Relaxed structures from a DFT study of Li-Al divacancy in LiAl (Fd-3m)

They can include metastable forms and reference structures, such as a clean host or a free molecule. Learned potentials proposed many of the starting structures, and made any amorphous part.

A periodic cell (53 Al and 53 Li atoms), relaxed in r2SCAN:
106
Lattice="0 9.5155 9.5155 9.5155 0 9.5155 9.5155 9.5155 0" pbc="T T T"
Al 0.007 0.014 0.016
Al 4.788 4.78 1.512
Al 7.938 7.939 1.613
Li 1.634 1.63 1.684
Al 6.286 3.216 3.215
Li 3.322 3.364 3.2
Al 3.245 6.283 3.212
Li 9.636 9.641 3.199
Al 9.471 12.643 3.197
Li 6.237 6.24 3.278
Al 4.726 1.519 4.714
Al 1.467 4.773 4.666
Al 11.117 7.906 4.75
Al 7.896 11.103 4.748
Al 7.957 4.753 4.76
Li 7.94 7.943 4.76
Al 4.754 7.954 4.757
Al 11.299 11.298 4.761
Li 6.224 3.272 6.226
Li 3.242 6.243 6.22
Al 9.52 3.171 6.347
Li 3.278 3.295 6.253
Al 6.297 6.304 6.313
Li 12.686 9.499 6.337
Al 9.579 9.581 6.261
Li 9.477 12.712 6.298
Li 9.535 6.33 6.356
Al 12.669 6.331 6.353
Li 6.325 9.528 6.354
Al 9.529 15.839 6.38
Al 7.92 1.596 7.924
Li 7.901 4.739 7.927
Al 11.105 4.731 7.941
Al 1.592 7.926 7.936
Li 4.743 7.915 7.943
Al 7.931 7.929 7.883
Al 14.272 7.928 7.922
Li 11.066 7.971 7.905
Li 7.962 11.062 7.908
Al 11.11 11.121 7.884
Li 14.24 11.164 7.873
Li 11.169 14.215 7.878
Al 7.931 14.27 7.934
Al 4.779 4.783 8.002
Al 4.735 11.102 7.953
Al 6.352 3.189 9.536
Al 12.683 3.198 9.54
Al 9.51 6.35 9.463
Li 12.645 6.344 9.508
Li 6.386 6.371 9.541
Al 6.377 9.487 9.529
Li 9.515 9.503 9.537
Al 12.661 9.522 9.51
Li 15.853 9.516 9.496
Li 6.351 12.666 9.487
Al 9.527 12.671 9.505
Li 12.682 12.669 9.509
Li 9.512 15.857 9.496
Al 12.684 15.854 9.518
Li 9.564 3.118 9.608
Li 3.095 9.571 9.591
Al 7.967 4.793 11.136
Al 4.739 7.929 11.089
Li 14.264 7.907 11.102
Li 4.772 11.089 11.132
Al 7.911 11.125 11.121
Li 11.101 11.1 11.107
Al 14.27 11.098 11.1
Li 17.419 11.085 11.115
Li 7.903 14.262 11.107
Al 11.099 14.269 11.096
Li 14.276 14.281 11.061
Li 11.091 17.431 11.115
Li 10.958 4.883 11.246
Li 8.073 7.791 11.231
Al 11.076 7.873 11.152
Li 6.358 9.458 12.681
Li 12.662 9.494 12.683
Al 15.837 9.512 12.692
Al 9.514 9.552 12.687
Li 9.518 12.682 12.68
Al 12.692 12.693 12.682
Li 15.873 12.722 12.691
Al 9.519 15.84 12.692
Li 12.698 15.854 12.685
Al 15.813 15.861 12.679
Al 12.684 18.99 12.707
Li 10.994 7.795 14.145
Li 17.572 14.413 14.129
Al 7.975 7.886 14.242
Li 7.907 11.125 14.272
Al 11.107 11.115 14.275
Li 14.259 11.098 14.277
Li 11.102 14.256 14.278
Al 14.262 14.275 14.286
Li 14.261 17.454 14.28
Al 6.344 9.513 15.837
Li 9.518 9.497 15.847
Al 12.666 9.5 15.846
Al 15.866 12.692 15.849
Li 15.886 15.856 15.844
Li 12.702 12.697 15.882
Li 11.109 11.109 17.445
Li 17.456 17.469 17.442
Li 14.276 14.275 17.461
Al 15.882 15.881 19.019

A periodic cell (53 Al and 53 Li atoms), relaxed in r2SCAN:
106
Lattice="0 9.5155 9.5155 9.5155 0 9.5155 9.5155 9.5155 0" pbc="T T T"
Al 6.305 6.309 0.047
Al 9.503 9.508 0.006
Li 1.584 1.584 1.527
Al 7.937 7.94 1.607
Al 4.634 4.633 1.711
Li 6.281 6.288 3.171
Al 3.19 6.375 3.189
Al 12.658 9.565 3.233
Al 9.552 12.627 3.23
Li 9.709 9.712 3.258
Al 2.817 2.854 3.39
Al 4.827 1.567 4.733
Li 4.59 4.585 4.737
Al 1.506 4.877 4.671
Li 7.957 7.96 4.748
Al 7.897 11.094 4.748
Al 7.942 4.759 4.757
Al 4.764 7.945 4.755
Al 11.101 7.902 4.75
Li 12.574 9.622 6.23
Li 9.597 12.611 6.212
Li 12.578 12.599 6.229
Li 6.355 3.172 6.344
Al 6.321 6.327 6.325
Al 12.676 6.344 6.342
Li 3.144 6.369 6.312
Al 9.562 9.57 6.309
Al 9.511 3.175 6.351
Li 9.524 6.337 6.365
Li 6.34 9.521 6.361
Al 9.51 15.861 6.412
Al 7.937 1.577 7.945
Al 11.118 4.74 7.926
Al 4.741 4.751 7.908
Li 7.916 4.764 7.943
Al 7.94 7.936 7.906
Al 14.251 7.931 7.932
Li 11.104 7.96 7.926
Al 4.744 11.115 7.936
Li 7.944 11.102 7.939
Li 14.207 11.144 7.857
Li 11.16 14.199 7.866
Al 7.925 14.255 7.944
Al 1.578 7.938 7.958
Li 4.763 7.93 7.951
Al 11.072 11.082 7.991
Al 6.34 3.189 9.517
Al 12.672 3.184 9.507
Al 3.173 6.334 9.507
Li 6.358 6.349 9.539
Al 9.527 6.335 9.482
Al 6.357 9.503 9.548
Al 12.661 9.518 9.53
Li 15.847 9.525 9.5
Al 9.526 12.681 9.517
Li 12.686 12.674 9.514
Li 9.519 15.853 9.502
Li 9.553 3.155 9.564
Li 12.703 6.298 9.561
Li 9.493 9.48 9.56
Li 3.137 9.563 9.55
Li 6.29 12.722 9.551
Al 11.074 7.888 11.14
Al 4.716 7.953 11.118
Li 14.259 7.953 11.1
Al 7.932 11.127 11.102
Li 11.089 11.095 11.08
Al 14.268 11.1 11.106
Li 17.448 11.105 11.12
Li 7.941 14.257 11.106
Al 11.1 14.269 11.103
Li 14.267 14.271 11.078
Li 11.112 17.459 11.124
Al 7.995 4.776 11.156
Li 11.028 4.824 11.243
Li 8.061 7.781 11.229
Li 4.712 11.143 11.167
Li 6.367 9.489 12.667
Li 12.654 9.5 12.691
Al 15.85 9.518 12.69
Al 9.511 9.552 12.678
Al 6.376 12.672 12.706
Li 9.518 12.677 12.69
Al 12.681 12.683 12.694
Li 15.865 12.725 12.694
Li 12.701 15.841 12.693
Al 9.518 15.852 12.69
Al 15.811 15.857 12.685
Li 10.954 7.807 14.148
Li 17.599 14.404 14.139
Al 7.967 7.886 14.243
Li 7.921 11.086 14.288
Al 11.09 11.101 14.285
Li 14.28 11.094 14.282
Li 11.094 14.277 14.284
Al 14.264 14.274 14.286
Li 14.257 17.492 14.282
Al 12.667 9.494 15.847
Al 15.877 12.698 15.838
Li 9.502 9.474 15.872
Li 12.691 12.687 15.851
Li 15.881 15.859 15.851
Al 15.879 19.01 15.873
Li 11.102 11.102 17.445
Li 14.266 14.265 17.427
Li 17.42 17.433 17.495

A periodic cell (53 Al and 53 Li atoms), relaxed in r2SCAN:
106
Lattice="0 9.5155 9.5155 9.5155 0 9.5155 9.5155 9.5155 0" pbc="T T T"
Al 0.012 0.017 0.022
Al 6.326 6.327 0.007
Al 4.698 4.697 1.605
Al 7.944 7.944 1.597
Li 1.681 1.685 1.673
Li 6.292 6.297 3.178
Li 9.701 9.702 3.198
Al 11.483 11.497 4.497
Li 4.509 4.514 4.646
Al 1.54 4.766 4.643
Al 4.732 1.59 4.691
Al 7.931 4.747 4.745
Al 4.75 7.927 4.739
Al 11.113 7.891 4.729
Li 7.98 7.982 4.746
Al 7.885 11.102 4.722
Al 9.638 9.645 6.199
Li 9.551 12.655 6.239
Li 6.321 3.16 6.318
Li 3.138 6.333 6.296
Al 6.321 6.325 6.303
Li 9.527 6.32 6.332
Al 12.662 6.334 6.334
Li 6.318 9.524 6.324
Li 12.627 9.577 6.264
Li 12.679 12.682 6.409
Al 9.532 15.834 6.374
Al 7.939 1.574 7.932
Li 7.919 4.747 7.923
Al 11.103 4.735 7.912
Al 4.767 4.77 7.926
Al 1.576 7.942 7.945
Li 4.748 7.932 7.932
Al 14.255 7.932 7.908
Al 7.959 7.96 7.856
Li 11.062 7.986 7.874
Al 4.739 11.103 7.914
Li 7.973 11.06 7.883
Li 14.238 11.117 7.902
Li 11.131 14.217 7.901
Al 7.931 14.254 7.923
Al 11.085 11.091 7.958
Al 6.349 3.189 9.509
Al 3.171 6.335 9.491
Al 9.525 6.345 9.456
Li 12.665 6.323 9.507
Li 6.382 6.366 9.49
Al 6.36 9.51 9.515
Al 12.65 9.508 9.518
Li 15.852 9.502 9.489
Li 6.314 12.678 9.5
Al 9.52 12.665 9.507
Li 12.686 12.672 9.503
Li 9.501 15.856 9.485
Li 9.569 3.123 9.589
Li 9.503 9.487 9.55
Li 3.113 9.587 9.583
Li 14.279 14.282 11.05
Al 7.969 4.803 11.111
Al 4.747 7.925 11.065
Al 11.062 7.875 11.13
Li 14.263 7.931 11.072
Al 7.922 11.112 11.095
Li 11.096 11.097 11.095
Al 14.27 11.093 11.09
Li 17.412 11.08 11.1
Li 7.925 14.26 11.076
Al 11.096 14.27 11.085
Li 11.092 17.425 11.1
Li 11.071 4.775 11.24
Li 8.045 7.798 11.205
Li 4.666 11.195 11.201
Al 12.712 6.361 12.676
Li 6.327 9.488 12.668
Al 9.508 9.545 12.668
Li 12.66 9.477 12.673
Al 15.834 9.504 12.682
Al 6.368 12.683 12.684
Li 9.502 12.684 12.669
Al 12.69 12.692 12.667
Li 15.879 12.733 12.675
Al 18.958 12.66 12.691
Al 9.511 15.837 12.68
Li 12.708 15.857 12.67
Al 15.812 15.861 12.668
Al 12.696 18.966 12.701
Li 10.956 7.798 14.13
Li 17.578 14.419 14.13
Al 7.963 7.892 14.233
Li 7.931 11.089 14.268
Al 11.1 11.109 14.257
Li 14.262 11.103 14.26
Li 11.104 14.259 14.263
Al 14.262 14.274 14.273
Li 14.264 17.45 14.29
Al 6.336 9.521 15.833
Li 9.514 9.482 15.841
Al 12.661 9.491 15.824
Al 9.512 12.683 15.847
Al 15.873 12.688 15.824
Li 15.889 15.856 15.841
Li 12.698 12.696 15.863
Li 11.103 11.098 17.426
Li 14.283 14.278 17.409
Li 17.441 17.454 17.454
Al 12.689 12.71 18.97

A periodic cell (53 Al and 53 Li atoms), relaxed in r2SCAN:
106
Lattice="0 9.5155 9.5155 9.5155 0 9.5155 9.5155 9.5155 0" pbc="T T T"
Al 3.144 3.143 0.001
Al 1.562 1.56 1.594
Al 4.731 4.73 1.589
Al 7.929 7.928 1.6
Al 3.173 6.348 3.174
Li 6.349 6.348 3.177
Al 12.653 9.578 3.206
Al 9.579 12.652 3.206
Li 3.042 3.042 3.303
Li 8.055 8.054 4.619
Al 11.047 7.957 4.696
Al 7.959 11.047 4.696
Al 4.801 1.585 4.765
Li 4.745 4.744 4.761
Al 1.586 4.8 4.765
Al 7.939 4.75 4.756
Al 4.751 7.938 4.756
Li 12.546 9.64 6.2
Li 9.64 12.545 6.2
Al 6.369 6.368 6.327
Li 9.513 6.374 6.316
Al 12.659 6.354 6.311
Li 6.375 9.512 6.316
Al 9.56 9.559 6.313
Al 6.355 12.658 6.311
Al 12.666 12.665 6.322
Li 6.353 3.184 6.361
Al 9.508 3.158 6.356
Al 0.006 6.363 6.356
Li 3.185 6.351 6.361
Al 3.159 9.507 6.356
Al 7.929 1.587 7.924
Al 4.762 4.76 7.943
Li 7.925 4.758 7.931
Al 11.095 4.757 7.922
Al 1.588 7.928 7.924
Li 4.76 7.924 7.931
Al 14.245 7.946 7.9
Al 7.956 7.955 7.924
Li 11.104 7.955 7.903
Al 4.758 11.095 7.923
Li 7.956 11.103 7.904
Li 14.271 11.106 7.908
Al 7.947 14.244 7.9
Li 11.107 14.27 7.908
Al 11.104 11.103 7.969
Li 9.505 3.152 9.546
Al 9.521 6.344 9.518
Li 12.685 6.332 9.501
Li 6.358 6.356 9.527
Li 3.153 9.504 9.546
Al 6.345 9.52 9.518
Li 9.514 9.513 9.515
Al 12.689 9.516 9.521
Li 15.868 9.522 9.531
Li 6.333 12.685 9.501
Al 9.517 12.688 9.521
Li 12.699 12.698 9.516
Al 15.898 12.66 9.539
Li 9.523 15.867 9.532
Al 12.661 15.896 9.538
Li 11.12 4.718 11.131
Al 7.956 4.754 11.127
Li 7.929 7.928 11.097
Al 11.104 7.931 11.097
Li 14.277 7.901 11.091
Al 4.755 7.955 11.127
Li 4.718 11.119 11.131
Al 7.932 11.103 11.097
Li 11.104 11.103 11.091
Al 14.263 11.1 11.101
Li 7.902 14.276 11.091
Al 11.101 14.262 11.101
Li 14.283 14.281 11.091
Li 17.658 10.893 11.2
Li 10.895 17.657 11.198
Al 6.347 6.346 12.691
Li 9.518 6.345 12.683
Li 6.346 9.517 12.683
Al 9.517 9.516 12.688
Li 12.695 9.51 12.681
Al 15.822 9.499 12.664
Li 15.902 12.647 12.666
Al 6.349 12.688 12.689
Li 9.511 12.694 12.681
Al 12.687 12.686 12.685
Al 9.5 15.822 12.664
Li 12.648 15.901 12.666
Al 7.93 7.929 14.274
Li 11.115 7.913 14.284
Li 7.914 11.113 14.284
Al 11.1 11.099 14.271
Li 14.272 11.088 14.272
Li 17.484 14.247 14.274
Li 11.089 14.271 14.272
Al 14.27 14.269 14.268
Li 14.248 17.482 14.273
Al 6.363 9.52 15.871
Li 9.513 9.511 15.857
Li 12.672 12.671 15.874
Li 15.867 15.866 15.869
Li 14.261 14.26 17.429
Li 11.041 11.04 17.513
Li 17.489 17.488 17.504
Li 9.505 9.505 18.978
Al 15.859 15.858 19.026

A periodic cell (53 Al and 53 Li atoms), relaxed in r2SCAN:
106
Lattice="0 9.5155 9.5155 9.5155 0 9.5155 9.5155 9.5155 0" pbc="T T T"
Al 4.707 4.759 1.471
Li 1.629 1.67 1.61
Al 7.937 7.93 1.592
Li 9.579 9.595 3.093
Al 3.171 0.012 3.173
Al 6.274 3.231 3.202
Li 6.231 6.239 3.242
Li 3.286 3.234 3.273
Li 3.289 6.231 3.321
Al 1.519 4.734 4.749
Li 7.925 7.935 4.741
Al 11.105 7.944 4.726
Al 7.946 11.107 4.731
Al 4.76 1.528 4.765
Al 7.966 4.764 4.758
Al 4.774 7.993 4.766
Li 11.09 11.143 4.764
Li 6.229 3.281 6.222
Li 3.265 6.235 6.238
Al 3.206 3.228 6.281
Al 0.013 6.337 6.334
Al 6.295 6.318 6.289
Li 6.372 9.521 6.333
Li 9.488 12.687 6.345
Al 9.542 3.196 6.357
Li 9.572 6.345 6.376
Al 9.534 9.492 6.362
Li 12.671 9.47 6.366
Al 15.854 9.492 6.368
Al 7.93 1.609 7.927
Li 7.914 4.751 7.925
Al 1.593 7.929 7.922
Li 4.748 7.942 7.901
Al 7.916 7.901 7.913
Al 4.763 11.068 7.908
Li 7.939 11.081 7.931
Al 11.118 11.121 7.915
Li 14.263 11.118 7.892
Al 7.935 14.287 7.93
Li 11.114 14.266 7.914
Al 4.753 4.761 7.955
Al 11.179 4.799 7.994
Al 14.23 7.885 7.976
Li 11.201 7.804 8.072
Al 9.523 0.016 9.519
Al 3.173 6.351 9.517
Li 6.335 6.361 9.528
Al 6.353 9.501 9.506
Li 9.55 9.473 9.519
Al 12.674 9.535 9.537
Li 15.835 9.482 9.519
Al 3.205 12.645 9.468
Li 6.312 12.7 9.47
Al 9.513 12.685 9.507
Li 12.688 12.675 9.516
Al 15.837 12.687 9.514
Al 6.372 15.857 9.525
Li 9.507 15.872 9.511
Li 9.634 3.212 9.62
Al 9.513 6.286 9.564
Li 3.103 9.594 9.565
Li 14.096 7.733 11.043
Al 7.882 4.748 11.11
Al 11.394 4.894 11.102
Al 11.154 7.834 11.08
Li 7.948 7.922 11.085
Al 4.735 7.953 11.108
Li 4.786 11.12 11.108
Al 7.915 11.114 11.111
Li 11.084 11.123 11.1
Al 14.269 11.107 11.099
Li 17.438 11.128 11.101
Li 7.92 14.257 11.116
Al 11.104 14.275 11.101
Li 14.264 14.275 11.096
Li 11.105 17.444 11.102
Al 9.531 3.243 12.641
Li 9.52 6.306 12.646
Li 12.678 9.492 12.648
Al 6.327 6.348 12.677
Li 6.355 9.497 12.687
Al 9.544 9.485 12.666
Al 15.84 9.503 12.666
Li 9.511 12.676 12.689
Al 12.694 12.684 12.689
Li 15.847 12.687 12.702
Al 9.522 15.863 12.68
Li 12.699 15.876 12.697
Li 11.17 7.851 14.214
Li 11.097 14.271 14.248
Al 7.931 7.917 14.269
Li 7.906 11.116 14.277
Al 11.104 11.104 14.272
Li 14.28 11.071 14.281
Al 14.268 14.285 14.27
Li 17.461 14.265 14.264
Li 14.272 17.468 14.263
Li 9.514 9.499 15.843
Al 12.688 9.509 15.839
Al 12.675 15.866 15.821
Li 12.695 12.713 15.89
Al 15.85 12.695 15.868
Li 15.84 15.868 15.881
Li 11.093 11.099 17.421
Li 17.463 17.45 17.448
Li 14.168 14.395 17.555

A periodic cell (53 Al and 53 Li atoms), relaxed in r2SCAN:
106
Lattice="0 9.5155 9.5155 9.5155 0 9.5155 9.5155 9.5155 0" pbc="T T T"
Al 1.608 1.648 1.577
Al 4.735 4.734 1.591
Al 7.878 7.939 1.643
Al 9.841 9.325 3.133
Al 3.169 6.342 3.185
Li 6.328 6.332 3.179
Al 12.621 9.538 3.155
Al 9.583 12.644 3.205
Li 3.061 3.051 3.318
Al 7.96 4.782 4.739
Li 7.948 7.963 4.703
Al 7.973 11.009 4.655
Al 4.786 1.566 4.754
Li 4.743 4.722 4.77
Al 1.57 4.793 4.763
Al 4.744 7.941 4.76
Li 11.112 7.871 4.805
Li 12.512 9.608 6.157
Li 9.605 12.545 6.208
Li 3.185 6.338 6.339
Al 6.343 6.349 6.337
Li 9.55 6.389 6.302
Li 6.365 9.538 6.323
Al 9.555 9.544 6.263
Al 12.646 12.648 6.311
Li 6.364 3.175 6.362
Al 9.511 3.155 6.359
Al 4.736 4.755 7.936
Li 7.927 4.765 7.915
Al 11.104 4.77 7.91
Al 1.594 7.917 7.883
Li 4.739 7.926 7.935
Al 14.242 7.946 7.896
Al 7.962 7.96 7.897
Li 11.094 7.97 7.894
Al 4.749 11.085 7.929
Li 7.968 11.09 7.89
Al 11.079 11.076 7.946
Li 14.252 11.097 7.89
Al 7.96 14.261 7.913
Li 11.095 14.279 7.909
Al 7.953 1.565 7.967
Li 9.513 3.192 9.518
Li 6.354 6.345 9.499
Al 9.519 6.345 9.51
Li 12.694 6.329 9.482
Al 6.351 9.513 9.51
Li 9.502 9.511 9.539
Al 12.68 9.516 9.515
Li 15.838 9.512 9.528
Li 6.345 12.69 9.496
Al 9.518 12.682 9.518
Li 12.677 12.69 9.498
Al 15.876 12.67 9.53
Al 12.634 15.909 9.546
Li 3.083 9.403 9.631
Li 9.608 15.948 9.627
Li 9.618 18.924 9.661
Al 7.952 4.75 11.121
Li 11.118 4.719 11.132
Al 4.781 7.943 11.117
Li 7.915 7.917 11.092
Al 11.11 7.922 11.095
Li 14.264 7.905 11.096
Li 17.6 10.952 11.137
Li 4.702 11.111 11.117
Al 7.927 11.106 11.09
Li 11.105 11.109 11.09
Al 14.247 11.104 11.098
Al 11.092 14.248 11.112
Li 7.939 14.314 11.105
Li 14.24 14.311 11.105
Al 9.54 15.921 12.633
Li 12.501 16.059 12.589
Al 6.354 6.342 12.687
Li 9.517 6.358 12.684
Li 6.366 9.526 12.677
Al 9.516 9.512 12.684
Li 12.679 9.509 12.687
Al 15.8 9.501 12.671
Al 6.355 12.687 12.692
Li 9.499 12.669 12.683
Al 12.679 12.683 12.684
Li 15.882 12.655 12.676
Li 11.087 14.292 14.243
Al 7.931 7.929 14.273
Li 11.114 7.91 14.292
Li 7.917 11.108 14.29
Al 11.1 11.099 14.273
Li 14.259 11.089 14.274
Li 17.489 14.25 14.266
Al 14.252 14.292 14.255
Li 14.249 17.474 14.26
Al 15.868 12.669 15.824
Al 9.518 6.368 15.862
Al 6.374 9.519 15.879
Li 9.516 9.509 15.853
Al 12.666 9.505 15.865
Li 12.675 12.683 15.878
Al 12.694 15.848 15.86
Li 15.868 15.867 15.877
Li 14.284 14.269 17.416
Li 11.033 11.013 17.545
Li 17.526 17.508 17.541
Al 12.685 12.695 18.996
Al 15.852 15.863 19.017

A periodic cell (53 Al and 53 Li atoms), relaxed in r2SCAN:
106
Lattice="0 9.5155 9.5155 9.5155 0 9.5155 9.5155 9.5155 0" pbc="T T T"
Al 0.028 0.028 0.02
Al 4.724 4.724 1.6
Al 7.967 7.966 1.599
Li 1.703 1.703 1.688
Li 6.332 6.332 3.159
Al 12.683 9.48 3.215
Li 9.717 9.716 3.248
Al 9.481 12.683 3.215
Li 4.628 4.628 4.638
Al 4.717 1.629 4.685
Al 1.629 4.716 4.685
Al 11.105 7.891 4.744
Li 7.955 7.955 4.737
Al 7.892 11.104 4.743
Al 7.934 4.758 4.758
Al 4.758 7.934 4.758
Li 12.572 9.637 6.192
Li 9.637 12.571 6.192
Al 6.34 0.031 6.319
Li 6.319 3.159 6.318
Al 0.031 6.34 6.319
Li 3.16 6.319 6.318
Al 6.323 6.323 6.334
Al 12.675 6.339 6.344
Al 9.543 9.543 6.303
Al 12.637 12.636 6.308
Al 6.339 12.675 6.344
Li 9.515 6.337 6.353
Li 6.337 9.514 6.353
Al 7.951 1.589 7.944
Al 4.73 4.73 7.915
Al 11.106 4.747 7.931
Al 7.934 7.934 7.926
Li 11.098 7.948 7.911
Al 1.589 7.951 7.944
Al 14.257 7.958 7.902
Al 4.747 11.106 7.931
Li 7.948 11.098 7.911
Li 14.242 11.096 7.902
Li 11.096 14.242 7.901
Al 7.958 14.257 7.902
Li 7.94 4.735 7.952
Li 4.735 7.94 7.952
Al 11.094 11.094 7.959
Li 6.332 6.332 9.518
Al 9.531 6.321 9.535
Li 12.695 6.325 9.509
Al 6.322 9.531 9.535
Li 9.506 9.506 9.524
Al 12.681 9.518 9.521
Li 15.876 9.513 9.499
Li 6.325 12.694 9.51
Al 9.518 12.681 9.521
Li 12.685 12.685 9.513
Al 15.852 12.682 9.514
Al 6.348 15.864 9.514
Li 9.514 15.876 9.499
Al 12.682 15.851 9.514
Li 9.605 3.115 9.617
Li 3.115 9.606 9.617
Al 7.932 4.734 11.119
Al 4.734 7.932 11.119
Li 7.92 7.919 11.096
Al 11.102 7.931 11.101
Li 14.284 7.936 11.081
Al 7.931 11.102 11.101
Li 11.101 11.101 11.095
Al 14.273 11.1 11.1
Li 17.464 11.1 11.135
Li 7.936 14.284 11.082
Al 11.1 14.272 11.1
Li 14.277 14.277 11.091
Li 11.101 17.463 11.135
Li 11.232 4.638 11.232
Li 4.639 11.232 11.233
Al 6.342 6.343 12.679
Li 9.521 6.306 12.69
Al 12.697 6.386 12.681
Li 6.306 9.52 12.69
Al 9.518 9.518 12.678
Li 12.69 9.508 12.68
Al 15.846 9.515 12.686
Al 6.386 12.697 12.681
Li 9.508 12.69 12.68
Al 12.688 12.687 12.684
Li 15.865 12.708 12.693
Al 9.515 15.846 12.686
Li 12.708 15.865 12.693
Al 7.932 7.932 14.269
Li 11.099 7.933 14.266
Li 7.933 11.099 14.267
Al 11.104 11.104 14.27
Li 14.281 11.101 14.273
Li 11.101 14.28 14.273
Al 14.278 14.278 14.281
Li 17.445 14.267 14.294
Li 14.267 17.445 14.294
Li 9.51 9.51 15.864
Al 12.689 9.518 15.854
Al 9.519 12.689 15.855
Li 12.702 12.702 15.873
Li 15.876 15.876 15.871
Li 11.108 11.108 17.439
Li 14.293 14.293 17.425
Li 17.465 17.465 17.439
Al 12.711 12.71 18.963

A periodic cell (53 Al and 53 Li atoms), relaxed in r2SCAN:
106
Lattice="0 9.5155 9.5155 9.5155 0 9.5155 9.5155 9.5155 0" pbc="T T T"
Al 6.319 6.304 0.033
Al 9.512 9.517 0.008
Li 1.595 1.594 1.527
Al 7.943 7.945 1.6
Al 4.656 4.65 1.688
Li 6.294 6.315 3.136
Al 3.238 6.386 3.15
Al 6.332 9.513 3.185
Al 12.633 9.587 3.245
Li 9.68 9.699 3.231
Al 9.494 12.589 3.181
Al 2.728 2.906 3.467
Li 1.494 4.895 4.649
Li 4.657 4.646 4.667
Al 4.755 7.924 4.747
Al 11.104 7.908 4.749
Li 7.955 7.954 4.738
Al 7.903 11.099 4.742
Al 4.81 1.589 4.756
Al 7.941 4.763 4.752
Li 9.688 12.632 6.123
Li 12.588 9.634 6.233
Li 6.343 3.172 6.345
Al 9.52 3.18 6.346
Li 3.108 6.314 6.271
Al 6.333 6.334 6.322
Li 6.339 9.517 6.344
Al 9.55 9.555 6.299
Al 12.629 12.628 6.275
Li 9.523 6.341 6.358
Al 9.502 15.867 6.411
Al 7.942 1.578 7.938
Al 4.726 4.745 7.891
Li 7.928 4.758 7.934
Al 11.114 4.75 7.929
Al 1.575 7.93 7.946
Li 4.748 7.926 7.931
Al 7.937 7.942 7.909
Al 14.256 7.934 7.922
Li 11.118 7.95 7.906
Al 4.745 11.117 7.929
Li 7.96 11.121 7.906
Li 14.258 11.091 7.886
Li 11.106 14.24 7.909
Al 7.948 14.253 7.922
Al 11.097 11.107 7.953
Al 6.351 3.19 9.52
Al 12.676 3.194 9.496
Al 9.528 6.34 9.482
Li 6.362 6.352 9.543
Al 6.347 9.519 9.541
Li 9.52 9.479 9.544
Al 12.666 9.507 9.534
Li 15.865 9.509 9.492
Li 3.141 9.567 9.541
Li 6.301 12.717 9.543
Al 9.524 12.684 9.524
Li 12.699 12.676 9.525
Li 9.505 15.869 9.5
Al 12.683 15.862 9.517
Li 9.542 3.142 9.579
Li 12.716 6.309 9.565
Al 4.715 7.975 11.123
Li 14.293 7.959 11.081
Al 7.94 11.113 11.097
Li 11.104 11.103 11.09
Al 14.277 11.095 11.099
Li 17.429 11.069 11.104
Li 7.95 14.271 11.101
Al 11.1 14.274 11.101
Li 14.27 14.271 11.091
Li 11.113 17.468 11.128
Al 8.005 4.788 11.167
Li 11.046 4.805 11.238
Li 8.05 7.809 11.212
Al 11.076 7.871 11.152
Li 4.659 11.194 11.216
Li 6.37 9.496 12.686
Al 9.52 9.548 12.68
Li 12.675 9.495 12.677
Al 6.394 12.681 12.696
Li 9.522 12.679 12.689
Al 12.689 12.687 12.691
Li 15.877 12.714 12.683
Li 12.702 15.841 12.696
Al 9.526 15.855 12.69
Al 15.812 15.876 12.682
Li 10.982 7.813 14.147
Al 7.985 7.874 14.24
Li 17.556 14.381 14.161
Li 7.936 11.094 14.294
Al 11.097 11.101 14.279
Li 14.28 11.097 14.281
Li 11.095 14.279 14.278
Al 14.274 14.278 14.279
Li 14.243 17.498 14.285
Al 12.67 9.494 15.842
Al 15.873 12.694 15.839
Al 12.678 15.855 15.849
Al 6.384 9.484 15.861
Li 9.502 9.463 15.867
Li 12.694 12.699 15.853
Li 15.896 15.873 15.855
Li 11.105 11.103 17.439
Li 14.274 14.273 17.424
Li 17.436 17.43 17.492
